Relaxed structures: Fd-3m Si(110) on Pnma YAlO3(001)

2 cells of Si(110) on 1 of YAlO3(001), with [001] along [100]; the film is strained by −2.3% and −4.2% in the plane and +2.0% along its normal. The learned potential PET-MAD placed the film on the substrate, for up to three pairs of terminations. DFT then relaxed up to 6 Å on each side of the interface, with the rest of the substrate held and the rest of the film rigid, and the same atoms of each slab alone.

The interface (Al14H4O42Si48Y14), relaxed in r2SCAN+rVV10:
122
Lattice="5.3082 0 0 0 7.3587 0 0 0 56" pbc="T T F"
O 1.717 0.129 7.154
O 1.718 3.551 7.152
O 0.017 5.519 7.693
Y 2.765 1.843 7.989
Y 2.428 5.521 7.96
Al 0.158 3.725 8.116
Al 0.158 7.313 8.117
O 5.098 1.84 8.186
O 3.788 3.954 9.078
O 3.788 7.083 9.08
O 1.081 3.957 9.669
O 1.083 7.078 9.668
O 2.512 1.839 10.201
Y 5.016 5.519 10.547
Al 2.664 0.001 10.633
Al 2.664 3.677 10.633
Y 0.253 1.84 10.687
O 2.791 5.518 11.059
O 4.205 0.337 11.705
O 4.205 3.342 11.705
O 1.565 0.328 12.176
O 1.565 3.351 12.176
O 0.111 5.519 12.79
Al 0 0 13.22
Y 2.93 1.84 13.159
Al 0 3.679 13.22
Y 2.378 5.519 13.281
O 5.197 1.84 13.649
O 3.752 4.001 14.286
O 3.752 7.037 14.286
O 1.098 4.001 14.738
O 1.098 7.037 14.738
O 2.543 1.84 15.374
Y 5.032 5.519 15.743
Al 2.654 0 15.804
Al 2.654 3.679 15.804
Y 0.276 1.84 15.865
O 2.765 5.519 16.233
O 4.21 0.322 16.87
O 4.21 3.357 16.87
O 1.556 0.322 17.322
O 1.556 3.357 17.322
O 0.111 5.519 17.959
Y 2.93 1.84 18.327
Al 0 0 18.388
Al 0 3.679 18.388
Y 2.378 5.519 18.449
O 5.197 1.84 18.817
O 3.735 3.988 19.409
O 3.735 7.05 19.409
O 1.105 3.961 19.929
O 1.105 7.077 19.929
O 2.547 1.84 20.617
Y 5.023 5.519 20.852
Y 0.272 1.84 21.036
Al 2.681 3.689 20.983
Al 2.681 7.349 20.983
O 2.741 5.519 21.343
O 4.3 0.154 21.901
O 4.3 3.525 21.901
O 1.74 0.229 22.683
O 1.74 3.45 22.684
O 0.172 5.519 23.131
Al 0.037 0.008 23.38
Al 0.037 3.671 23.38
O 5.197 1.84 23.508
Y 2.677 5.519 23.628
Y 2.925 1.84 23.811
O 3.979 3.831 24.668
O 3.979 7.207 24.668
Si 0.955 1.839 26.072
Si 1.006 5.519 26.093
Si 4.852 3.72 26.206
Si 4.852 7.317 26.206
Si 3.479 0.01 28.107
Si 2.073 1.839 28.124
Si 3.479 3.669 28.107
Si 2.114 5.519 28.138
Si 4.76 0.004 30.073
Si 0.835 1.839 30.093
Si 4.76 3.675 30.073
Si 0.828 5.519 30.084
Si 3.484 0 32.039
Si 2.108 1.839 32.039
Si 3.484 3.679 32.039
Si 2.108 5.518 32.039
Si 4.763 -0.001 33.997
Si 0.829 1.84 33.997
Si 4.763 3.679 33.997
Si 0.829 5.519 33.997
Si 3.484 0 35.955
Si 2.108 1.839 35.955
Si 3.484 3.679 35.955
Si 2.108 5.518 35.955
Si 4.763 -0.001 37.912
Si 0.829 1.84 37.913
Si 4.763 3.679 37.912
Si 0.829 5.519 37.913
Si 3.484 0 39.87
Si 2.108 1.839 39.87
Si 3.484 3.679 39.87
Si 2.108 5.518 39.87
Si 4.763 -0.001 41.828
Si 0.829 1.84 41.828
Si 4.763 3.679 41.828
Si 0.829 5.519 41.828
Si 3.482 0.003 43.778
Si 2.109 1.843 43.778
Si 3.482 3.683 43.778
Si 2.109 5.522 43.778
Si 4.756 0.005 45.731
Si 0.832 1.845 45.73
Si 4.756 3.685 45.731
Si 0.832 5.524 45.73
Si 3.479 0.009 47.683
Si 2.107 1.849 47.683
Si 3.479 3.689 47.683
Si 2.107 5.528 47.683
H 4.394 0.012 48.863
H 1.191 1.849 48.863
H 4.394 3.691 48.863
H 1.191 5.528 48.863

The strained slab of Fd-3m Si(110) alone (H4Si48), relaxed in r2SCAN+rVV10:
52
Lattice="5.3082 0 0 0 7.3587 0 0 0 38.4" pbc="T T F"
Si 4.479 3.675 7.692
Si 4.478 7.354 7.692
Si 0.338 1.835 8.461
Si 0.338 5.515 8.461
Si 3.489 3.672 9.877
Si 3.489 7.352 9.876
Si 2.091 1.833 9.972
Si 2.091 5.512 9.972
Si 0.805 1.833 11.939
Si 4.723 3.673 11.89
Si 0.805 5.513 11.939
Si 4.723 7.352 11.89
Si 2.098 1.832 13.88
Si 3.473 3.672 13.881
Si 2.098 5.512 13.88
Si 3.473 7.352 13.881
Si 0.819 1.833 15.838
Si 4.752 3.672 15.838
Si 0.819 5.512 15.838
Si 4.752 7.351 15.838
Si 2.098 1.832 17.796
Si 3.473 3.672 17.796
Si 2.098 5.512 17.796
Si 3.473 7.352 17.796
Si 0.819 1.833 19.754
Si 4.752 3.672 19.754
Si 0.819 5.512 19.754
Si 4.752 7.351 19.754
Si 2.098 1.832 21.711
Si 3.473 3.672 21.712
Si 2.098 5.512 21.711
Si 3.473 7.352 21.712
Si 0.819 1.833 23.669
Si 4.752 3.672 23.669
Si 0.819 5.512 23.669
Si 4.752 7.351 23.669
Si 2.098 1.836 25.619
Si 3.472 3.676 25.619
Si 2.098 5.515 25.619
Si 3.472 7.355 25.619
Si 0.821 1.838 27.571
Si 4.746 3.678 27.572
Si 0.821 5.518 27.571
Si 4.746 7.357 27.572
Si 3.468 0.003 29.524
Si 2.097 1.842 29.524
Si 3.468 3.682 29.524
Si 2.097 5.521 29.524
H 4.383 0.005 30.704
H 1.181 1.842 30.704
H 4.383 3.684 30.704
H 1.181 5.521 30.704

The interface (Al14H4O42Si48Y14), relaxed in r2SCAN+rVV10:
122
Lattice="5.3082 0 0 0 7.3587 0 0 0 56" pbc="T T F"
O 3.392 0.106 7.054
O 1.704 3.605 7.142
O 0.145 5.619 7.654
Y 2.761 1.975 8.04
Y 2.457 5.644 7.982
Al 0.192 3.791 8.125
Al 4.95 7.308 8.082
O 5.194 1.831 8.248
O 3.8 3.99 9.011
O 3.868 6.945 9.437
O 1.193 7.127 9.468
O 1.087 3.94 9.708
O 2.57 1.857 10.268
Y 5.096 5.529 10.643
Y 0.251 1.824 10.696
Al 2.662 3.687 10.709
Al 2.661 7.352 10.715
O 2.75 5.495 11.157
O 4.232 3.365 11.736
O 4.185 0.361 11.835
O 1.52 0.319 12.18
O 1.568 3.343 12.243
O 0.111 5.519 12.861
Y 2.93 1.84 13.23
Al 0 0 13.291
Al 0 3.679 13.291
Y 2.378 5.519 13.352
O 5.197 1.84 13.72
O 3.752 4.001 14.357
O 3.752 7.037 14.357
O 1.098 4.001 14.809
O 1.098 7.037 14.809
O 2.543 1.84 15.445
Y 5.032 5.519 15.814
Al 2.654 0 15.875
Y 0.276 1.84 15.936
Al 2.654 3.679 15.875
O 2.765 5.519 16.304
O 4.21 0.322 16.941
O 4.21 3.357 16.941
O 1.556 0.322 17.393
O 1.556 3.357 17.393
O 0.111 5.519 18.03
Y 2.93 1.84 18.398
Al 0 0 18.459
Al 0 3.679 18.459
Y 2.378 5.519 18.52
O 5.197 1.84 18.888
O 3.738 4.005 19.482
O 3.756 7.047 19.519
O 1.096 3.958 20
O 1.098 7.064 19.977
O 2.575 1.846 20.636
Y 5.024 5.511 20.949
Al 2.679 0.01 21.036
Al 2.674 3.663 21.027
Y 0.254 1.799 21.142
O 2.705 5.51 21.398
O 4.269 3.519 21.987
O 4.248 0.085 22.122
O 1.663 0.34 22.547
O 1.679 3.428 22.727
O 0.181 5.49 23.251
Al 0.163 0.014 23.546
Al 5.269 3.637 23.496
O 5.131 1.825 23.63
Y 2.507 5.474 23.581
Y 2.765 1.811 23.979
O 3.865 4.028 24.731
O 1.442 6.941 24.922
Si 0.858 2.527 26.221
Si 4.739 4.354 26.231
Si 4.409 0.88 26.278
Si 0.549 6.468 26.324
Si 3.346 4.471 28.161
Si 1.933 6.302 28.216
Si 3.284 0.805 28.3
Si 1.925 2.657 28.278
Si 4.61 0.788 30.21
Si 0.647 2.659 30.216
Si 4.569 4.489 30.177
Si 0.672 6.297 30.193
Si 3.317 0.797 32.157
Si 1.942 2.636 32.156
Si 3.317 4.476 32.157
Si 1.942 6.316 32.156
Si 4.596 0.797 34.114
Si 0.662 2.637 34.114
Si 4.596 4.476 34.114
Si 0.662 6.316 34.114
Si 3.317 0.797 36.072
Si 1.942 2.636 36.072
Si 3.317 4.476 36.072
Si 1.942 6.316 36.072
Si 4.596 0.797 38.029
Si 0.662 2.637 38.03
Si 4.596 4.476 38.029
Si 0.662 6.316 38.03
Si 3.317 0.797 39.987
Si 1.942 2.636 39.987
Si 3.317 4.476 39.987
Si 1.942 6.316 39.987
Si 4.596 0.797 41.945
Si 0.662 2.637 41.945
Si 4.596 4.476 41.945
Si 0.662 6.316 41.945
Si 3.315 0.801 43.895
Si 1.942 2.64 43.895
Si 3.315 4.48 43.895
Si 1.942 6.319 43.895
Si 4.589 0.803 45.848
Si 0.665 2.642 45.846
Si 4.589 4.482 45.848
Si 0.665 6.322 45.846
Si 3.312 0.807 47.8
Si 1.94 2.646 47.8
Si 3.312 4.486 47.8
Si 1.94 6.325 47.8
H 4.227 0.809 48.98
H 1.024 2.646 48.98
H 4.227 4.488 48.98
H 1.024 6.325 48.98
